Relaxed structures: Pnma NiSi(001) on Fdd2 Ba3P4(010)

8 cells of NiSi(001) on 3 of Ba3P4(010), with [1-10] along [001]; the film is strained by +2.4% and −1.3% in the plane and −0.9% along its normal. The learned potential PET-MAD placed the film on the substrate, for up to three pairs of terminations. DFT then relaxed up to 6 Å on each side of the interface, with the rest of the substrate held and the rest of the film rigid, and the same atoms of each slab alone.

The interface (45 Ba, 80 Ni, 60 P and 80 Si atoms), relaxed in r2SCAN+rVV10:
265
Lattice="6.1838 0 0 -3.0919 22.2355 0 0 0 50.4" pbc="T T F"
Ba 1.754 3.88 7.581
P 4.825 5.068 7.649
Ba -1.338 11.292 7.581
P 1.734 12.479 7.649
Ba 1.754 18.704 7.581
P -1.358 19.891 7.649
P 3.07 1.131 8.924
P -0.022 8.542 8.924
P 3.07 15.954 8.924
P -0.038 6.246 8.98
P 3.054 13.658 8.98
P -0.038 21.07 8.98
Ba 3.134 7.273 9.211
Ba 0.042 14.685 9.211
Ba -3.05 22.097 9.211
P 1.713 2.287 10.323
P 4.805 9.699 10.323
P 1.713 17.111 10.323
Ba 4.762 3.569 10.524
Ba 1.67 10.981 10.524
Ba -1.422 18.393 10.524
Ba 0.053 7.348 12.077
Ba 3.145 14.759 12.077
Ba 0.053 22.171 12.077
P 3.228 5.961 12.182
P 0.136 13.373 12.182
P 3.228 20.785 12.182
P 4.6 4.859 13.531
P 1.508 12.271 13.531
P -1.584 19.683 13.531
P 4.6 2.552 13.644
Ba 1.549 3.706 13.587
P 1.508 9.964 13.644
Ba -1.543 11.118 13.587
P -1.584 17.376 13.644
Ba 1.549 18.53 13.587
P 3.222 1.435 14.98
P 0.13 8.847 14.98
P 3.222 16.258 14.98
Ba 0.053 0.078 15.065
Ba 3.145 7.489 15.065
Ba 0.053 14.901 15.065
Ba 4.691 3.784 16.664
P 1.676 5.141 16.749
Ba 1.599 11.195 16.664
P -1.416 12.552 16.749
Ba -1.493 18.607 16.664
P 1.676 19.964 16.749
Ba 3.095 0 18.142
P 3.054 6.258 18.085
Ba 0.003 7.412 18.142
P -0.038 13.67 18.085
Ba 3.095 14.824 18.142
P 3.054 21.082 18.085
P -0.038 1.153 18.198
P 3.054 8.565 18.198
P -0.038 15.977 18.198
P 4.768 2.271 19.535
P 1.676 9.683 19.535
P -1.416 17.095 19.535
Ba 1.599 3.628 19.619
Ba -1.493 11.04 19.619
Ba 1.599 18.452 19.619
Ba 3.145 7.334 21.218
Ba 0.053 14.746 21.218
Ba -3.039 22.158 21.218
P 0.13 5.977 21.303
P 3.222 13.389 21.303
P 0.13 20.801 21.303
P 1.508 4.859 22.64
P -1.584 12.271 22.64
P 1.508 19.683 22.64
Ba 4.641 3.706 22.696
Ba 1.549 11.118 22.696
Ba -1.543 18.53 22.696
P 1.508 2.552 22.752
P 4.6 9.964 22.752
P 1.508 17.376 22.752
Ba 3.176 0.144 24.112
P 0.119 1.434 24.069
Ba 0.065 7.46 24.117
P 3.203 8.884 24.112
P 0.114 16.251 24.081
Ba 3.101 14.854 24.255
P -1.43 20.074 25.627
P 4.781 5.073 25.747
Ba 1.602 18.622 25.667
Ba 1.617 3.695 25.794
Ba -1.478 11.18 25.849
P 1.666 12.59 26.257
P 0.022 6.09 27.122
P -0.021 8.32 27.099
P -0.021 21.075 27.07
P 3.136 15.948 27.214
Ba 3.055 22.222 27.178
Ba 3.139 7.21 27.332
P 2.975 1.049 27.356
P 2.959 13.689 27.727
Ba -0.087 14.711 28.086
Ba -1.211 18.5 28.291
P 2.027 17.261 28.536
Ba 4.766 3.49 28.586
Ba 1.992 10.477 28.665
P 1.6 2.024 28.847
P -1.018 9.363 28.782
Si 2.448 5.375 30.147
Si 2.373 13.802 30.108
Si 1.714 22.148 30.28
Si 3.242 16.855 30.436
Si 3.987 8.423 30.604
Ni 0.629 0.972 30.735
Ni 2.171 3.148 30.797
Ni -0.036 9.128 30.91
Ni 4.367 6.179 30.969
Ni -2.015 14.846 30.953
Ni 1.601 20.029 31.049
Ni -0.657 17.225 31.054
Si -0.204 11.37 31.21
Ni 2.05 11.787 31.192
Ni 0.296 13.517 31.229
Ni 0.568 5.168 31.326
Si -0.601 19.535 31.284
Si -0.037 3.069 31.371
Ni 2.107 7.367 31.402
Ni -0.226 21.717 31.492
Ni 4.373 1.769 31.571
Ni 1.762 15.633 31.57
Ni 3.58 18.695 31.716
Ni 4.042 10.395 31.75
Si 4.053 12.746 31.803
Si -2.613 21.051 31.796
Si 4.008 4.148 31.962
Si 1.874 9.663 32.045
Si 1.376 17.93 32.028
Si -0.106 7.161 32.082
Si 2.216 1.48 32.28
Si -0.378 15.421 32.288
Si 3.575 6.606 33.029
Si 5.951 1.016 33.054
Si 1.583 3.925 33.071
Si 3.295 14.94 33.098
Si 0.936 20.569 33.132
Si -0.673 9.405 33.152
Si 1.168 12.286 33.206
Si -1.137 17.77 33.236
Ni 5.511 3.272 33.644
Ni -1.357 20.052 33.594
Ni 3.679 0.543 33.722
Ni 1.324 6.146 33.656
Ni 3.199 8.836 33.689
Ni -1.018 11.648 33.656
Ni 1.02 14.468 33.739
Ni 2.787 17.174 33.676
Ni 3.426 4.699 34.277
Ni -0.838 7.455 34.315
Ni 1.125 10.268 34.347
Ni 3.071 13.029 34.298
Ni 0.736 18.626 34.334
Ni 2.703 21.377 34.316
Ni 1.514 1.943 34.372
Ni -1.169 15.818 34.421
Si 3.813 2.455 34.943
Si -0.439 5.211 34.879
Si 1.474 8.01 34.926
Si 3.42 10.769 34.9
Si -0.814 13.55 34.894
Si 3.052 19.12 34.869
Si -1.204 21.91 34.913
Si 1.118 16.37 34.96
Si 4.364 0.058 35.869
Si 0.113 2.837 35.869
Si 2.045 5.617 35.869
Si 3.978 8.396 35.869
Si -0.274 11.175 35.869
Si 1.659 13.955 35.869
Si 3.591 16.734 35.869
Si -0.66 19.514 35.869
Ni 0.483 0.579 36.431
Ni 2.415 3.358 36.431
Ni 4.348 6.138 36.431
Ni 0.096 8.917 36.431
Ni 2.029 11.697 36.431
Ni 3.961 14.476 36.431
Ni -0.29 17.255 36.431
Ni 1.642 20.035 36.431
Ni 4.541 1.969 37.112
Ni 0.29 4.748 37.112
Ni 2.222 7.528 37.112
Ni 4.155 10.307 37.112
Ni -0.096 13.087 37.112
Ni 1.836 15.866 37.112
Ni -2.415 18.646 37.112
Ni -0.483 21.425 37.112
Si 2.239 1.447 37.675
Si 4.171 4.227 37.675
Si -0.08 7.006 37.675
Si 1.852 9.786 37.675
Si 3.785 12.565 37.675
Si -0.467 15.345 37.675
Si 1.466 18.124 37.675
Si -2.786 20.903 37.675
Si 5.942 1.048 38.618
Si 1.69 3.827 38.618
Si 3.623 6.606 38.618
Si -0.629 9.386 38.618
Si 1.304 12.165 38.618
Si 3.236 14.945 38.618
Si -1.015 17.724 38.618
Si 0.917 20.504 38.618
Ni 3.645 0.52 39.181
Ni 5.577 3.3 39.181
Ni 1.325 6.079 39.181
Ni 3.258 8.859 39.181
Ni -0.993 11.638 39.181
Ni 0.939 14.417 39.181
Ni 2.872 17.197 39.181
Ni -1.38 19.976 39.181
Ni 1.501 1.924 39.851
Ni 3.433 4.703 39.851
Ni -0.818 7.483 39.851
Ni 1.114 10.262 39.851
Ni 3.047 13.042 39.851
Ni -1.205 15.821 39.851
Ni 0.728 18.601 39.851
Ni 2.66 21.38 39.851
Si 3.782 2.454 40.353
Si -0.47 5.234 40.353
Si 1.463 8.013 40.353
Si 3.395 10.793 40.353
Si -0.856 13.572 40.353
Si 1.076 16.351 40.353
Si 3.009 19.131 40.353
Si -1.242 21.91 40.353
Si 4.354 0.069 41.422
Si 0.103 2.849 41.422
Si 2.035 5.628 41.422
Si 3.968 8.408 41.422
Si -0.284 11.187 41.422
Si 1.649 13.966 41.422
Si 3.581 16.746 41.422
Si -0.67 19.525 41.422
Ni 0.428 0.619 41.858
Ni 2.36 3.398 41.858
Ni 4.293 6.178 41.858
Ni 0.041 8.957 41.858
Ni 1.974 11.736 41.858
Ni 3.906 14.516 41.858
Ni -0.345 17.295 41.858
Ni 1.587 20.075 41.858
Ni 4.447 2.029 42.515
Ni 0.196 4.809 42.515
Ni 2.128 7.588 42.515
Ni 4.061 10.368 42.515
Ni -0.191 13.147 42.515
Ni 1.742 15.927 42.515
Ni -2.51 18.706 42.515
Ni -0.577 21.485 42.515
Si 2.254 1.446 42.858
Si 4.186 4.225 42.858
Si -0.065 7.005 42.858
Si 1.867 9.784 42.858
Si 3.8 12.563 42.858
Si -0.452 15.343 42.858
Si 1.481 18.122 42.858
Si -2.77 20.902 42.858

The strained slab of Pnma NiSi(001) alone (80 Ni and 80 Si atoms), relaxed in r2SCAN+rVV10:
160
Lattice="6.1838 0 0 -3.0919 22.2355 0 0 0 25.6" pbc="T T F"
Si 2.381 5.326 6.514
Si 2.108 13.741 6.495
Si 1.753 22.115 6.523
Si -0.102 3.006 6.914
Si 3.33 16.843 6.875
Si 3.774 8.41 7.03
Ni 0.574 0.868 7.149
Ni 2.177 3.212 7.142
Ni 4.028 14.719 7.132
Ni 4.325 6.237 7.16
Ni -0.138 8.964 7.217
Si -0.282 11.267 7.181
Ni 1.955 11.639 7.221
Ni -0.579 17.255 7.206
Si -0.632 19.572 7.224
Ni 1.591 20.004 7.222
Ni 0.143 13.379 7.646
Ni -0.224 21.708 7.641
Ni 4.404 1.787 7.723
Ni 0.42 4.996 7.678
Ni 1.991 7.243 7.683
Ni 1.659 15.626 7.711
Ni 4.032 10.378 7.9
Ni -2.546 18.735 7.902
Si 4.154 4.147 8.094
Si 3.899 12.665 8.111
Si -2.64 21.029 8.098
Si 1.806 9.597 8.198
Si 1.397 17.95 8.185
Si -0.166 7.061 8.391
Si -0.488 15.41 8.428
Si 2.25 1.47 8.462
Si 5.924 1.064 9.289
Si 1.63 3.877 9.274
Si 3.541 6.585 9.264
Si 1.302 12.226 9.287
Si 3.199 14.943 9.265
Si 0.927 20.559 9.288
Si -0.695 9.416 9.395
Si -1.098 17.765 9.386
Ni 5.526 3.324 9.777
Ni 3.213 8.84 9.828
Ni -0.974 11.693 9.785
Ni 2.808 17.189 9.828
Ni -1.351 20.039 9.787
Ni 3.688 0.533 9.895
Ni 1.292 6.08 9.888
Ni 0.949 14.43 9.893
Ni 3.43 4.695 10.5
Ni -0.84 7.443 10.547
Ni 1.139 10.281 10.5
Ni 3.078 13.036 10.5
Ni 0.746 18.622 10.503
Ni 2.698 21.37 10.504
Ni 1.52 1.941 10.554
Ni -1.209 15.803 10.56
Si 3.83 2.464 11.093
Si -0.459 5.186 11.086
Si 1.482 8.006 11.088
Si 3.445 10.78 11.056
Si -0.821 13.549 11.093
Si 1.104 16.355 11.1
Si 3.058 19.119 11.055
Si -1.203 21.906 11.084
Si 4.365 0.057 12.04
Si 0.113 2.836 12.04
Si 2.046 5.616 12.04
Si 3.978 8.395 12.04
Si -0.273 11.175 12.04
Si 1.659 13.954 12.04
Si 3.592 16.733 12.04
Si -0.66 19.513 12.04
Ni 0.483 0.578 12.602
Ni 2.416 3.358 12.602
Ni 4.348 6.137 12.602
Ni 0.097 8.916 12.602
Ni 2.029 11.696 12.602
Ni 3.962 14.475 12.602
Ni -0.29 17.255 12.602
Ni 1.643 20.034 12.602
Ni 4.542 1.968 13.284
Ni 0.29 4.748 13.284
Ni 2.223 7.527 13.284
Ni 4.155 10.307 13.284
Ni -0.096 13.086 13.284
Ni 1.836 15.866 13.284
Ni -2.415 18.645 13.284
Ni -0.483 21.424 13.284
Si 2.239 1.446 13.846
Si 4.172 4.226 13.846
Si -0.08 7.005 13.846
Si 1.853 9.785 13.846
Si 3.785 12.564 13.846
Si -0.466 15.344 13.846
Si 1.466 18.123 13.846
Si -2.785 20.903 13.846
Si 5.942 1.047 14.79
Si 1.69 3.826 14.79
Si 3.623 6.606 14.79
Si -0.629 9.385 14.79
Si 1.304 12.164 14.79
Si 3.236 14.944 14.79
Si -1.015 17.723 14.79
Si 0.917 20.503 14.79
Ni 3.645 0.519 15.352
Ni 5.577 3.299 15.352
Ni 1.326 6.078 15.352
Ni 3.258 8.858 15.352
Ni -0.993 11.637 15.352
Ni 0.939 14.417 15.352
Ni 2.872 17.196 15.352
Ni -1.38 19.976 15.352
Ni 1.501 1.923 16.022
Ni 3.433 4.702 16.022
Ni -0.818 7.482 16.022
Ni 1.114 10.261 16.022
Ni 3.047 13.041 16.022
Ni -1.205 15.82 16.022
Ni 0.728 18.6 16.022
Ni 2.66 21.379 16.022
Si 3.782 2.454 16.525
Si -0.469 5.233 16.525
Si 1.463 8.012 16.525
Si 3.396 10.792 16.525
Si -0.856 13.571 16.525
Si 1.077 16.351 16.525
Si 3.009 19.13 16.525
Si -1.242 21.91 16.525
Si 4.355 0.068 17.593
Si 0.103 2.848 17.593
Si 2.036 5.627 17.593
Si 3.968 8.407 17.593
Si -0.283 11.186 17.593
Si 1.649 13.966 17.593
Si 3.582 16.745 17.593
Si -0.67 19.524 17.593
Ni 0.428 0.618 18.029
Ni 2.361 3.397 18.029
Ni 4.293 6.177 18.029
Ni 0.042 8.956 18.029
Ni 1.974 11.736 18.029
Ni 3.906 14.515 18.029
Ni -0.345 17.295 18.029
Ni 1.588 20.074 18.029
Ni 4.448 2.028 18.687
Ni 0.196 4.808 18.687
Ni 2.129 7.587 18.687
Ni 4.061 10.367 18.687
Ni -0.19 13.146 18.687
Ni 1.742 15.926 18.687
Ni -2.509 18.705 18.687
Ni -0.577 21.485 18.687
Si 2.254 1.445 19.029
Si 4.187 4.224 19.029
Si -0.065 7.004 19.029
Si 1.868 9.783 19.029
Si 3.8 12.562 19.029
Si -0.451 15.342 19.029
Si 1.481 18.121 19.029
Si -2.77 20.901 19.029
